Relaxed structures from a DFT study of one CH4 molecule in amorphous Si4O5N2

They can include metastable forms, forms that only their symmetry keeps from distorting, and reference structures, such as a clean host or a free molecule. Many lattices were held, and may come from another functional. Learned potentials proposed many of the starting structures, and made any amorphous part.

A cell of the film with one added CH4 (1 C, 4 H, 20 N, 50 O and 40 Si atoms), relaxed in r2SCAN+rVV10:
115
Lattice="11.6342 0.0814 0.1284 0.0726 10.8882 0.2181 0.1301 0.2292 11.4062" pbc="T T T"
O 5.025 1.779 0.305
N 9.291 4.69 0.334
Si 1.46 6.457 0.345
N 11.45 3.112 0.43
O 6.745 4.995 0.524
N 0.683 7.989 0.641
Si 6.578 1.283 0.687
O 7.621 2.521 0.653
N 9.653 7.405 0.662
O 4.346 5.204 1.319
Si 9.125 8.896 1.367
Si 9.535 5.867 1.53
N 1.88 5.865 1.925
O 6.915 0.519 2.08
Si 10.945 3.362 2.102
Si 0.22 8.68 2.146
O 10.402 9.511 2.163
N 10.917 5.103 2.324
Si 3.505 6.105 2.349
O 4.086 7.676 2.332
O 7.827 8.61 2.275
O 1.269 9.892 2.465
O 8.315 6.026 2.579
O 9.463 2.988 2.744
O 0.355 2.369 2.853
Si 0.543 5.824 3.026
Si 7.803 7.374 3.319
O 3.099 0.47 3.439
O 5.424 2.121 3.411
N 11.587 7.491 3.471
Si 6.709 1.045 3.614
O 6.311 7.222 3.844
O 3.902 5.996 3.936
Si 4.709 7.454 3.871
Si 1.818 10.483 3.86
Si 4.393 1.114 4.199
O 8.077 1.593 4.303
Si 9.024 2.966 4.327
O 0.874 5.033 4.415
O 8.923 7.737 4.41
Si 0.293 2.042 4.474
N 0.501 0.337 4.691
Si 10.467 7.527 4.815
O 4.381 8.691 4.834
O 1.845 9.171 4.837
N 5.757 10.905 4.785
O 7.96 4.054 4.961
O 1.617 2.735 5.107
N 10.594 3.149 5.179
O 3.922 1.734 5.596
O 10.787 8.919 5.577
Si 11.413 4.688 5.724
O 10.561 6.112 5.684
Si 0.536 9.63 5.717
O 3.731 4.305 5.832
Si 5.24 9.664 5.814
Si 2.935 2.915 6.001
O 5.157 6.629 6.139
O 7.69 6.375 6.198
Si 7.623 4.765 6.395
H 7.701 0.493 6.502
H 6.335 1.669 6.535
O 6.487 8.839 6.47
Si 4.623 5.24 6.782
Si 6.509 7.266 6.823
O 4.226 10.188 7.022
C 7.007 1.052 7.125
O 0.484 4.33 7.079
O 0.917 9.073 7.181
O 8.908 4.398 7.288
N 6.12 4.469 7.304
O 2.545 2.778 7.553
H 6.41 0.347 7.709
H 7.567 1.667 7.819
O 3.661 5.813 7.956
Si 1.368 3.608 8.289
O 6.554 7.046 8.431
O 11.381 11.042 8.435
O 9.664 2.278 8.455
Si 3.782 10.093 8.591
Si 9.173 3.783 8.733
Si 0.595 9.608 8.658
Si 6.098 4.03 9.008
Si 10.158 0.885 9.074
O 5.484 2.536 9.05
O 0.678 2.499 9.237
N 4.565 8.735 9.249
N 2.132 9.973 9.241
O 8.954 10.822 9.207
O 10.459 4.497 9.417
O 2.066 4.566 9.417
Si 3.392 5.512 9.526
N 3.959 0.484 9.572
N 7.73 4.025 9.649
Si 6.088 8.057 9.613
O 11.295 8.694 9.728
O 7.348 9.008 9.797
N 4.96 4.934 10.028
Si 5.248 1.386 10.155
Si 7.944 10.375 10.364
N 6.72 0.6 10.624
O 10.724 1.06 10.598
N 2.912 6.802 10.642
Si 0.402 1.914 10.735
Si 2.699 10.73 10.693
Si 3.97 8.189 10.792
N 0.209 6.08 10.879
Si 10.932 4.723 10.95
N 5.516 7.438 11.121
Si 11.198 7.785 11.09
O 1.64 0.925 11.189
Si 7.951 4.193 11.36
Si 5.448 5.763 11.476
O 3.319 9.475 11.591
O 8.873 10.173 11.655

A cell of the film with one added CH4 (1 C, 4 H, 20 N, 50 O and 40 Si atoms), relaxed in r2SCAN+rVV10:
115
Lattice="11.6342 0.0814 0.1284 0.0726 10.8882 0.2181 0.1301 0.2292 11.4062" pbc="T T T"
O 5.138 1.818 0.284
N 9.275 4.708 0.322
Si 1.466 6.473 0.338
N 11.402 3.091 0.434
O 6.705 4.865 0.549
O 7.745 2.433 0.566
N 0.685 8.006 0.623
Si 6.655 1.239 0.683
H 2.628 3.364 0.733
N 9.663 7.402 0.666
O 4.362 5.301 1.343
Si 9.148 8.905 1.342
Si 9.524 5.869 1.53
H 2.546 1.829 1.62
C 2.859 2.867 1.678
H 3.926 2.927 1.843
N 1.879 5.927 1.932
O 6.975 0.538 2.117
Si 10.889 3.346 2.105
Si 0.229 8.691 2.137
O 10.418 9.535 2.141
O 7.838 8.643 2.241
N 10.909 5.094 2.321
Si 3.5 6.185 2.365
O 4.072 7.76 2.371
H 2.32 3.362 2.483
O 1.294 9.885 2.487
O 8.293 6.051 2.564
O 9.394 3.031 2.756
O 0.232 2.289 2.863
Si 0.532 5.833 3.015
Si 7.795 7.411 3.295
O 5.461 2.108 3.433
O 3.156 0.397 3.516
N 11.566 7.498 3.454
Si 6.752 1.049 3.658
O 6.308 7.287 3.839
O 3.896 6.054 3.949
Si 4.705 7.51 3.902
Si 1.846 10.448 3.897
Si 4.432 1.115 4.244
O 8.106 1.586 4.383
Si 9.018 2.978 4.353
O 0.868 5.034 4.401
O 8.912 7.762 4.392
Si 0.268 2.014 4.487
N 0.525 0.313 4.722
Si 10.452 7.533 4.801
O 4.401 8.738 4.888
O 1.837 9.122 4.854
N 5.816 10.938 4.867
O 7.948 4.065 4.965
O 1.612 2.726 5.069
N 10.588 3.15 5.192
O 3.938 1.774 5.609
O 10.779 8.908 5.585
Si 11.406 4.692 5.713
O 10.547 6.112 5.658
Si 0.533 9.604 5.729
O 3.694 4.336 5.829
Si 5.273 9.696 5.871
Si 2.916 2.933 5.984
O 5.153 6.637 6.132
O 7.675 6.39 6.177
Si 7.613 4.783 6.393
O 6.501 8.85 6.528
Si 4.615 5.247 6.777
Si 6.503 7.268 6.827
O 0.475 4.338 7.069
O 4.27 10.248 7.07
O 0.91 9.054 7.194
N 6.109 4.458 7.293
O 8.909 4.465 7.285
O 2.521 2.779 7.533
O 3.676 5.827 7.965
O 9.637 2.292 8.332
Si 1.351 3.608 8.282
O 6.527 7.006 8.426
O 11.336 11.019 8.43
Si 3.792 10.12 8.624
Si 9.17 3.788 8.702
Si 0.585 9.607 8.661
Si 10.088 0.904 8.999
O 5.605 2.439 9.006
Si 6.105 3.986 8.993
O 8.838 10.896 9.121
O 0.674 2.494 9.233
N 2.13 9.976 9.235
N 4.597 8.765 9.271
O 10.46 4.464 9.421
O 2.058 4.568 9.402
Si 3.393 5.498 9.524
N 3.934 0.511 9.619
N 7.736 4.028 9.63
Si 6.106 8.036 9.605
O 11.285 8.688 9.724
O 7.41 8.934 9.772
N 4.945 4.87 10.032
Si 5.286 1.352 10.167
Si 7.95 10.329 10.328
O 10.62 1.114 10.531
N 2.923 6.798 10.635
N 6.694 0.475 10.671
Si 0.333 1.899 10.713
Si 2.665 10.716 10.705
Si 3.99 8.181 10.792
N 0.213 6.074 10.883
Si 10.922 4.72 10.955
N 5.535 7.4 11.1
Si 11.198 7.78 11.087
O 1.53 0.857 11.17
Si 7.967 4.15 11.341
Si 5.453 5.726 11.472
O 3.311 9.458 11.588
O 8.945 10.142 11.573

A cell of the film with one added CH4 (1 C, 4 H, 20 N, 50 O and 40 Si atoms), relaxed in r2SCAN+rVV10:
115
Lattice="11.6342 0.0814 0.1284 0.0726 10.8882 0.2181 0.1301 0.2292 11.4062" pbc="T T T"
O 3.153 9.176 0.247
O 5.059 1.726 0.415
N 9.281 4.63 0.437
Si 1.457 6.411 0.402
N 11.453 3.041 0.517
O 6.732 4.93 0.613
N 9.655 7.333 0.724
N 0.672 7.942 0.682
Si 6.607 1.194 0.805
O 7.622 2.458 0.764
O 4.341 5.298 1.423
Si 9.137 8.848 1.375
Si 9.523 5.815 1.626
N 1.874 5.868 1.998
O 7.089 0.39 2.149
Si 10.963 3.287 2.192
Si 0.203 8.624 2.189
O 10.399 9.475 2.186
O 7.832 8.594 2.277
N 10.915 5.036 2.406
Si 3.478 6.206 2.438
O 4.069 7.779 2.423
O 1.267 9.816 2.526
O 8.297 6.026 2.668
O 0.386 2.293 2.925
O 9.493 2.901 2.856
H 6.671 3.933 3.104
Si 0.536 5.781 3.097
O 5.412 1.812 3.24
H 4.934 4.144 3.342
Si 7.785 7.404 3.369
O 3.128 0.301 3.54
N 11.549 7.442 3.519
Si 6.773 0.911 3.67
C 5.901 4.231 3.813
O 6.284 7.374 3.912
Si 1.821 10.365 3.934
O 3.793 6.145 4.048
Si 4.667 7.558 3.973
H 6.095 5.249 4.124
Si 4.432 0.98 4.228
O 8.061 1.561 4.433
Si 0.349 1.964 4.546
Si 9.09 2.88 4.451
O 0.892 4.986 4.48
O 8.908 7.746 4.466
H 5.914 3.575 4.674
N 0.536 0.253 4.769
Si 10.445 7.475 4.875
O 1.811 9.039 4.889
N 5.84 10.857 4.936
O 4.363 8.729 5.021
O 1.683 2.666 5.138
O 8.162 4.016 5.156
N 10.665 3.059 5.271
O 4.032 1.773 5.558
O 10.556 6.044 5.719
O 10.783 8.841 5.676
Si 11.437 4.63 5.79
Si 0.537 9.545 5.792
O 3.728 4.309 5.91
Si 2.992 2.882 6.032
Si 5.278 9.669 5.985
O 7.684 6.366 6.24
O 5.17 6.601 6.218
Si 7.685 4.766 6.515
O 6.495 8.818 6.645
Si 4.655 5.207 6.863
Si 6.513 7.231 6.915
O 0.519 4.274 7.141
O 4.276 10.269 7.161
O 0.94 9.026 7.259
N 6.156 4.42 7.39
O 8.952 4.548 7.471
O 2.585 2.704 7.581
O 3.707 5.773 8.051
Si 1.407 3.527 8.337
O 9.64 2.266 8.354
O 6.539 6.968 8.516
O 11.307 10.958 8.486
Si 0.575 9.562 8.726
Si 3.773 10.098 8.703
Si 9.183 3.741 8.819
Si 10.078 0.88 9.044
O 5.561 2.42 9.114
Si 6.118 3.946 9.094
O 8.81 10.901 9.173
O 0.722 2.413 9.283
N 4.553 8.713 9.313
N 2.107 9.962 9.312
O 10.486 4.363 9.543
O 2.095 4.486 9.469
Si 3.408 5.44 9.604
N 3.928 0.463 9.71
Si 6.078 8.019 9.664
N 7.743 3.94 9.75
O 11.286 8.621 9.778
O 7.347 8.964 9.805
N 4.963 4.841 10.131
Si 5.259 1.322 10.272
Si 7.93 10.33 10.384
O 10.613 1.11 10.575
N 2.911 6.743 10.699
N 6.703 0.492 10.754
Si 0.35 1.858 10.773
Si 3.958 8.14 10.843
Si 2.652 10.678 10.79
N 0.212 6.01 10.95
Si 10.93 4.655 11.065
Si 11.19 7.713 11.142
N 5.513 7.396 11.167
O 1.532 0.822 11.271
Si 7.946 4.124 11.457
Si 5.448 5.728 11.556
O 8.954 10.071 11.591

A cell of the film with one added CH4 (1 C, 4 H, 20 N, 50 O and 40 Si atoms), relaxed in r2SCAN+rVV10:
115
Lattice="11.6342 0.0814 0.1284 0.0726 10.8882 0.2181 0.1301 0.2292 11.4062" pbc="T T T"
O 4.99 1.879 0.222
N 9.248 4.792 0.253
Si 1.418 6.555 0.267
N 11.406 3.212 0.353
O 6.698 5.084 0.452
Si 6.542 1.381 0.605
O 7.59 2.615 0.565
N 9.612 7.507 0.587
N 0.643 8.087 0.566
O 4.299 5.295 1.239
Si 9.084 8.995 1.297
Si 9.493 5.966 1.451
N 1.836 5.96 1.846
O 6.872 0.623 2.002
Si 10.901 3.461 2.024
Si 0.18 8.776 2.071
O 10.363 9.608 2.091
N 10.873 5.201 2.247
O 4.044 7.769 2.25
O 7.785 8.708 2.203
Si 3.462 6.198 2.27
O 1.23 9.988 2.39
O 8.271 6.121 2.497
O 9.419 3.087 2.665
O 0.311 2.467 2.776
Si 0.5 5.919 2.948
Si 7.761 7.467 3.241
O 5.378 2.221 3.336
O 3.054 0.571 3.365
N 11.548 7.587 3.396
Si 6.663 1.147 3.536
O 6.269 7.313 3.765
Si 4.667 7.548 3.789
Si 1.775 10.581 3.785
O 3.859 6.091 3.856
Si 4.349 1.212 4.125
O 8.029 1.695 4.227
Si 8.98 3.066 4.249
O 0.832 5.127 4.337
O 8.882 7.826 4.333
Si 0.248 2.139 4.397
N 0.454 0.434 4.612
Si 10.426 7.622 4.738
O 4.342 8.789 4.748
N 5.714 11.003 4.706
O 1.803 9.27 4.765
O 7.917 4.157 4.879
O 1.573 2.829 5.033
N 10.55 3.247 5.101
O 3.879 1.831 5.523
O 10.743 9.016 5.497
Si 11.371 4.784 5.647
O 10.522 6.209 5.609
Si 0.49 9.729 5.64
Si 5.197 9.761 5.732
O 3.685 4.402 5.755
Si 2.891 3.011 5.926
O 7.649 6.473 6.125
O 5.113 6.726 6.061
Si 7.58 4.862 6.317
H 7.679 0.62 6.411
O 6.443 8.934 6.389
H 6.241 1.704 6.505
Si 4.58 5.337 6.703
Si 6.465 7.363 6.746
O 4.18 10.28 6.94
O 0.442 4.427 7.001
C 6.963 1.114 7.065
O 0.867 9.173 7.106
O 8.864 4.485 7.207
N 6.077 4.566 7.224
O 2.502 2.876 7.478
H 6.43 0.35 7.638
H 7.493 1.745 7.766
O 3.618 5.91 7.878
O 11.273 0.261 8.145
Si 1.325 3.707 8.213
O 9.609 2.371 8.395
O 6.51 7.144 8.353
Si 3.744 10.19 8.511
Si 0.555 9.711 8.583
Si 9.127 3.881 8.657
Si 6.056 4.131 8.928
Si 10.119 0.981 9.006
O 5.448 2.634 8.968
O 8.925 10.904 9.137
O 0.632 2.6 9.161
N 4.528 8.835 9.175
N 2.094 10.071 9.163
O 10.415 4.597 9.336
O 2.023 4.666 9.34
Si 3.349 5.611 9.447
N 3.921 0.584 9.489
Si 6.049 8.152 9.539
N 7.686 4.133 9.57
O 11.254 8.799 9.654
O 7.313 9.097 9.728
N 4.916 5.031 9.948
Si 5.212 1.483 10.072
Si 7.906 10.467 10.291
N 6.681 0.694 10.543
O 10.688 1.154 10.529
N 2.87 6.901 10.563
Si 2.661 10.831 10.613
Si 0.364 2.014 10.66
Si 3.93 8.287 10.716
N 0.166 6.18 10.801
Si 10.889 4.823 10.87
N 5.474 7.532 11.045
Si 11.156 7.886 11.015
O 1.606 1.028 11.11
Si 7.91 4.292 11.281
Si 5.404 5.856 11.399
O 3.28 9.576 11.513
O 8.827 10.275 11.588

A cell of the film with one added CH4 (1 C, 4 H, 20 N, 50 O and 40 Si atoms), relaxed in r2SCAN+rVV10:
115
Lattice="11.4349 -0.0912 0.0639 -0.0918 11.4043 0.1485 0.0654 0.1486 11.1513" pbc="T T T"
O 7.425 5.515 0.283
Si 4.66 2.619 0.374
Si 1.972 7.767 0.413
Si 1.48 10.507 0.43
O 6.224 3.072 0.576
O 0.44 7.313 0.595
Si 7.67 2.35 0.748
N 3.495 3.81 0.906
O 9.161 7.458 0.853
N 2.958 6.518 1.035
N 7.188 0.729 1.096
N 2.445 9.29 1.115
O 11.006 2.233 1.165
O 7.666 9.542 1.212
N 9.735 11.199 1.192
N 4.303 1.187 1.277
O 10.2 5.148 1.269
N 5.597 7.319 1.317
O 0.953 0.015 1.445
Si 10.53 6.751 1.37
Si 5.68 0.286 1.792
Si 11.033 0.743 1.842
Si 8.189 10.943 1.842
Si 6.457 8.712 1.911
O 8.451 3.075 1.974
N 5.268 9.98 1.972
Si 4.173 6.839 2.216
Si 9.252 4.409 2.371
Si 3.622 9.628 2.384
Si 3.271 4.062 2.637
Si 3.385 1.219 2.765
O 8.106 5.458 2.86
O 10.84 7.105 2.949
O 1.828 1.575 3.045
O 1.694 4.377 3.003
N 4.304 5.383 3.148
O 3.74 8.152 3.112
O 7.291 8.122 3.211
O 3.213 10.975 3.239
O 5.745 0.763 3.386
O 10.843 0.873 3.449
O 3.865 2.717 3.36
O 10.355 4.036 3.499
O 7.977 11.052 3.517
Si 7.745 6.702 3.826
Si 0.426 4.245 4.028
Si 0.737 1.428 4.213
Si 7.033 0.508 4.362
Si 10.769 6.874 4.533
Si 5.186 5.259 4.622
O 7.71 1.97 4.726
O 6.431 6.302 4.707
O 0.598 2.883 4.906
O 5.841 3.803 4.913
N 9.094 6.697 4.897
N 0.329 5.61 5.053
O 1.192 0.357 5.301
O -0.023 8.178 5.333
Si 7.116 3.161 5.67
O 4.173 5.621 5.832
N 6.261 11.316 6.013
O 8.13 4.378 6.052
Si 8.687 5.866 6.316
H 9.631 2.302 6.391
Si 0.419 5.579 6.75
Si 0.42 8.372 6.894
O 1.429 9.617 6.929
Si 0.826 11.119 6.885
O 6.646 2.421 7.042
Si 5.812 1.027 7.174
O 10.211 5.76 7.153
O 10.669 10.986 7.236
O 8.289 10.018 7.29
Si 6.696 10.208 7.307
Si 4.435 5.626 7.43
O 4.294 1.537 7.528
C 9.757 2.302 7.474
N 1.098 6.934 7.529
N 8.204 6.948 7.503
O 0.925 4.32 7.587
O 6.09 8.721 7.567
H 10.804 2.109 7.685
O 5.937 6.009 7.808
O 1.607 0.524 7.901
H 9.144 1.517 7.918
H 9.464 3.261 7.898
O 4.043 4.15 7.945
N 10.469 8.475 7.936
Si 9.692 9.982 8.047
O 3.62 6.842 8.092
Si 6.748 7.358 8.243
Si 9.703 6.991 8.345
O 6.168 11.305 8.435
Si 3.821 2.691 8.595
Si 2.207 6.854 8.851
N 2.194 2.644 9.188
Si 1.264 4.061 9.184
Si 1.447 1.128 9.378
O 9.411 10.406 9.606
N 2.16 5.389 9.813
N 9.794 6.331 9.802
O 4.712 2.52 9.927
N 7.034 7.499 9.934
O 2.209 8.064 9.928
N 11.243 1.055 10.038
O 11.299 3.722 10.024
O 2.374 0.202 10.351
O 4.861 5.718 10.512
O 8.914 2.525 10.725
Si 8.527 6.77 10.73
Si 10.415 10.972 10.738
Si 10.56 2.488 10.751
O 0.237 10.023 10.807
Si 3.349 5.375 11.096
Si 6.142 6.548 11.079

A cell of the film with one added CH4 (1 C, 4 H, 20 N, 50 O and 40 Si atoms), relaxed in r2SCAN+rVV10:
115
Lattice="11.4349 -0.0912 0.0639 -0.0918 11.4043 0.1485 0.0654 0.1486 11.1513" pbc="T T T"
O 7.449 5.498 0.301
Si 4.665 2.623 0.384
Si 1.98 7.774 0.411
Si 1.467 10.516 0.372
O 6.224 3.082 0.595
O 0.449 7.33 0.61
Si 7.671 2.358 0.747
N 3.496 3.811 0.915
O 9.163 7.463 0.874
N 2.966 6.52 1.029
N 7.193 0.737 1.106
O 11.008 2.266 1.094
N 2.439 9.314 1.081
O 7.678 9.544 1.231
N 9.732 11.223 1.171
N 4.309 1.187 1.279
O 10.216 5.164 1.278
N 5.617 7.31 1.327
O 0.97 0.079 1.365
Si 10.54 6.767 1.385
Si 5.686 0.289 1.803
Si 11.038 0.783 1.782
Si 8.197 10.952 1.848
Si 6.467 8.71 1.923
O 8.472 3.079 1.964
N 5.273 9.98 1.971
Si 4.184 6.833 2.209
Si 3.618 9.637 2.349
Si 9.264 4.416 2.371
Si 3.28 4.064 2.647
Si 3.373 1.224 2.753
O 8.115 5.458 2.872
O 1.82 1.581 3.044
O 1.706 4.38 3.02
O 10.843 7.126 2.965
O 3.72 8.154 3.061
N 4.322 5.381 3.157
O 7.291 8.116 3.232
O 3.197 10.981 3.205
O 5.756 0.756 3.399
O 10.822 0.921 3.381
O 3.868 2.712 3.364
O 10.368 4.048 3.501
O 7.986 11.042 3.524
Si 7.758 6.697 3.846
Si 0.433 4.25 4.04
Si 0.701 1.434 4.183
Si 7.043 0.492 4.376
Si 10.778 6.883 4.547
Si 5.212 5.24 4.632
O 6.451 6.289 4.735
O 7.744 1.94 4.75
O 0.583 2.877 4.909
O 5.897 3.795 4.927
N 9.108 6.678 4.919
N 0.347 5.624 5.058
O 1.079 0.307 5.243
H 3.442 9.958 5.311
O -0.019 8.191 5.352
H 4.788 8.792 5.399
H 3.121 8.226 5.575
Si 7.16 3.133 5.694
O 4.192 5.584 5.842
C 3.803 9.05 5.79
N 6.258 11.307 6.026
O 8.215 4.312 6.1
Si 8.717 5.83 6.338
Si 0.444 5.6 6.753
Si 0.392 8.398 6.922
H 3.855 9.197 6.866
Si 0.734 11.18 6.875
O 1.331 9.687 7.014
O 6.675 2.397 7.065
Si 5.815 1.015 7.187
O 10.24 5.761 7.174
O 8.271 10.007 7.27
Si 6.681 10.192 7.321
O 10.59 11.073 7.293
Si 4.445 5.605 7.442
O 4.3 1.535 7.542
N 8.211 6.906 7.52
N 1.101 6.965 7.538
O 0.969 4.333 7.566
O 6.118 8.699 7.624
O 1.561 0.675 7.793
O 5.943 5.987 7.829
N 10.435 8.493 7.943
O 4.048 4.137 7.964
O 3.625 6.819 8.1
Si 9.651 9.997 8.06
Si 6.765 7.328 8.268
Si 9.705 6.992 8.361
O 6.149 11.284 8.448
Si 3.823 2.681 8.615
Si 2.212 6.858 8.856
N 2.199 2.657 9.223
Si 1.269 4.07 9.172
Si 1.413 1.152 9.32
O 9.353 10.399 9.621
N 2.156 5.394 9.821
N 9.82 6.35 9.823
O 4.724 2.512 9.94
O 11.265 3.73 9.94
O 2.216 8.07 9.927
N 11.201 1.063 9.972
N 7.053 7.478 9.955
O 2.337 0.164 10.236
O 4.874 5.704 10.527
O 8.889 2.539 10.697
Si 10.533 2.504 10.69
Si 8.544 6.765 10.749
Si 10.386 10.983 10.716
O 0.202 10.028 10.791
Si 3.353 5.372 11.098
Si 6.161 6.528 11.097

A cell of the film with one added CH4 (1 C, 4 H, 20 N, 50 O and 40 Si atoms), relaxed in r2SCAN+rVV10:
115
Lattice="11.4349 -0.0912 0.0639 -0.0918 11.4043 0.1485 0.0654 0.1486 11.1513" pbc="T T T"
O 7.433 5.513 0.291
Si 4.646 2.614 0.395
Si 1.954 7.765 0.433
Si 1.437 10.502 0.444
O 6.206 3.08 0.595
O 0.427 7.308 0.609
Si 7.652 2.35 0.738
N 3.485 3.81 0.92
O 9.145 7.465 0.868
N 2.956 6.521 1.043
N 7.16 0.727 1.076
O 10.992 2.236 1.116
N 2.398 9.292 1.154
O 7.637 9.537 1.207
N 9.703 11.217 1.157
N 4.282 1.181 1.295
O 10.181 5.151 1.266
N 5.603 7.309 1.345
Si 10.514 6.752 1.376
O 0.91 0.015 1.453
Si 5.665 0.288 1.81
Si 10.996 0.759 1.819
Si 8.166 10.944 1.815
Si 6.446 8.709 1.942
O 8.447 3.067 1.962
N 5.256 9.978 2.039
Si 4.17 6.835 2.232
Si 9.239 4.406 2.367
Si 3.599 9.629 2.416
Si 3.264 4.062 2.653
Si 3.356 1.223 2.776
O 8.096 5.45 2.878
O 1.798 1.588 3.032
O 1.688 4.38 3.01
O 10.827 7.105 2.954
O 3.721 8.143 3.128
N 4.304 5.377 3.166
O 7.303 8.123 3.23
O 3.19 10.984 3.266
O 5.765 0.807 3.384
O 10.805 0.904 3.424
O 3.845 2.713 3.382
O 10.35 4.04 3.49
O 7.979 11.054 3.491
Si 7.749 6.699 3.845
Si 0.415 4.247 4.029
Si 0.701 1.436 4.196
Si 7.056 0.521 4.343
Si 10.77 6.875 4.536
Si 5.203 5.246 4.633
O 7.768 1.962 4.723
O 6.433 6.305 4.728
O 0.571 2.883 4.908
O 5.905 3.806 4.904
N 9.101 6.687 4.912
N 0.331 5.613 5.052
O 1.154 0.358 5.279
O -0.013 8.18 5.328
Si 7.18 3.157 5.662
O 4.185 5.579 5.849
N 6.273 11.321 5.981
O 8.223 4.336 6.084
Si 8.723 5.851 6.337
Si 0.442 5.587 6.747
Si 0.436 8.381 6.887
O 1.426 9.64 6.914
Si 0.828 11.145 6.881
O 6.702 2.428 7.034
Si 5.866 1.039 7.158
O 10.243 5.769 7.173
O 8.343 10.015 7.199
Si 6.755 10.219 7.257
O 10.68 11.056 7.286
Si 4.448 5.616 7.448
O 4.348 1.531 7.545
N 1.122 6.944 7.521
N 8.229 6.935 7.518
O 6.152 8.731 7.534
O 0.948 4.319 7.57
O 5.949 6.02 7.801
O 1.652 0.536 7.882
N 10.491 8.494 7.93
O 4.073 4.142 7.979
Si 9.705 9.998 8.03
O 3.631 6.832 8.113
Si 6.77 7.361 8.24
Si 9.728 7.008 8.356
O 6.303 11.341 8.394
Si 3.837 2.675 8.609
Si 2.209 6.852 8.862
H 4.426 9.648 9.099
N 2.199 2.64 9.187
Si 1.268 4.056 9.172
Si 1.427 1.132 9.358
O 9.373 10.393 9.588
N 2.158 5.382 9.819
N 9.82 6.367 9.82
N 7.042 7.482 9.935
O 2.176 8.055 9.943
N 11.202 1.058 9.972
O 4.706 2.49 9.952
O 11.278 3.717 9.97
C 4.79 9.793 10.115
H 5.875 9.787 10.136
O 2.318 0.209 10.366
O 4.861 5.718 10.53
H 4.422 10.747 10.488
O 8.885 2.534 10.701
Si 10.532 2.491 10.706
Si 8.531 6.774 10.734
H 4.417 8.986 10.738
Si 10.383 10.978 10.708
O 0.2 10.026 10.805
Si 3.345 5.374 11.106
Si 6.147 6.546 11.094

A cell of the film with one added CH4 (1 C, 4 H, 20 N, 50 O and 40 Si atoms), relaxed in r2SCAN+rVV10:
115
Lattice="11.4349 -0.0912 0.0639 -0.0918 11.4043 0.1485 0.0654 0.1486 11.1513" pbc="T T T"
O 7.528 5.567 0.285
Si 4.739 2.668 0.39
Si 2.048 7.822 0.428
Si 1.53 10.56 0.459
O 6.3 3.134 0.586
O 0.521 7.364 0.604
Si 7.745 2.406 0.737
N 3.579 3.865 0.915
O 9.238 7.521 0.864
N 3.051 6.577 1.038
N 7.254 0.782 1.074
O 11.088 2.285 1.128
N 2.494 9.346 1.155
O 7.729 9.592 1.202
N 9.797 11.271 1.16
N 4.377 1.238 1.295
O 10.273 5.206 1.26
N 5.699 7.363 1.343
Si 10.607 6.807 1.371
O 0.994 0.051 1.479
Si 5.76 0.344 1.81
Si 11.086 0.808 1.834
Si 8.258 10.998 1.813
Si 6.54 8.764 1.939
O 8.537 3.124 1.962
N 5.351 10.034 2.038
Si 4.264 6.89 2.228
Si 9.33 4.463 2.364
Si 3.694 9.684 2.416
Si 3.357 4.118 2.649
Si 3.448 1.279 2.774
O 8.188 5.508 2.872
O 10.919 7.158 2.948
O 1.89 1.644 3.032
O 1.78 4.438 3.005
O 3.817 8.197 3.126
N 4.398 5.432 3.161
O 7.398 8.181 3.227
O 3.284 11.039 3.265
O 5.86 0.864 3.383
O 10.901 0.955 3.441
O 3.937 2.77 3.38
O 10.443 4.098 3.487
O 8.074 11.109 3.489
Si 7.841 6.756 3.841
Si 0.508 4.306 4.024
Si 0.801 1.495 4.204
Si 7.152 0.578 4.341
Si 10.861 6.93 4.531
Si 5.297 5.301 4.627
O 7.866 2.018 4.722
O 6.525 6.363 4.723
O 0.667 2.946 4.908
O 6.003 3.862 4.895
N 9.193 6.743 4.908
N 0.423 5.671 5.048
O 1.273 0.436 5.298
O 0.077 8.236 5.321
Si 7.275 3.214 5.657
O 4.28 5.63 5.846
N 6.369 11.379 5.979
O 8.315 4.395 6.083
Si 8.816 5.91 6.334
Si 0.533 5.643 6.743
Si 0.531 8.436 6.878
O 1.525 9.691 6.896
Si 0.936 11.199 6.888
O 6.793 2.486 7.029
Si 5.959 1.097 7.153
O 10.335 5.828 7.168
O 8.442 10.083 7.2
Si 6.852 10.281 7.256
O 10.785 11.116 7.284
Si 4.543 5.672 7.444
O 4.439 1.589 7.536
N 1.215 7 7.515
N 8.323 6.996 7.514
O 6.251 8.792 7.532
O 1.032 4.375 7.57
O 6.044 6.08 7.795
O 1.761 0.549 7.917
N 10.588 8.554 7.923
O 4.169 4.199 7.979
Si 9.806 10.061 8.027
O 3.725 6.889 8.107
Si 6.865 7.421 8.237
Si 9.823 7.069 8.351
O 6.394 11.401 8.392
Si 3.928 2.73 8.602
Si 2.303 6.909 8.856
H 4.531 9.683 9.096
N 2.289 2.695 9.174
Si 1.36 4.113 9.17
Si 1.526 1.186 9.373
O 9.475 10.452 9.587
N 2.253 5.438 9.813
N 9.915 6.428 9.815
O 4.793 2.539 9.948
N 7.136 7.54 9.932
O 2.269 8.112 9.938
N 11.299 1.117 9.978
O 11.378 3.773 9.983
C 4.882 9.842 10.115
H 5.968 9.872 10.141
O 2.415 0.29 10.405
O 4.956 5.773 10.525
H 4.481 10.783 10.485
Si 10.63 2.546 10.716
O 8.984 2.589 10.705
Si 8.625 6.831 10.729
H 4.532 9.023 10.736
Si 10.48 11.036 10.71
O 0.301 10.088 10.805
Si 3.44 5.43 11.101
Si 6.242 6.601 11.09
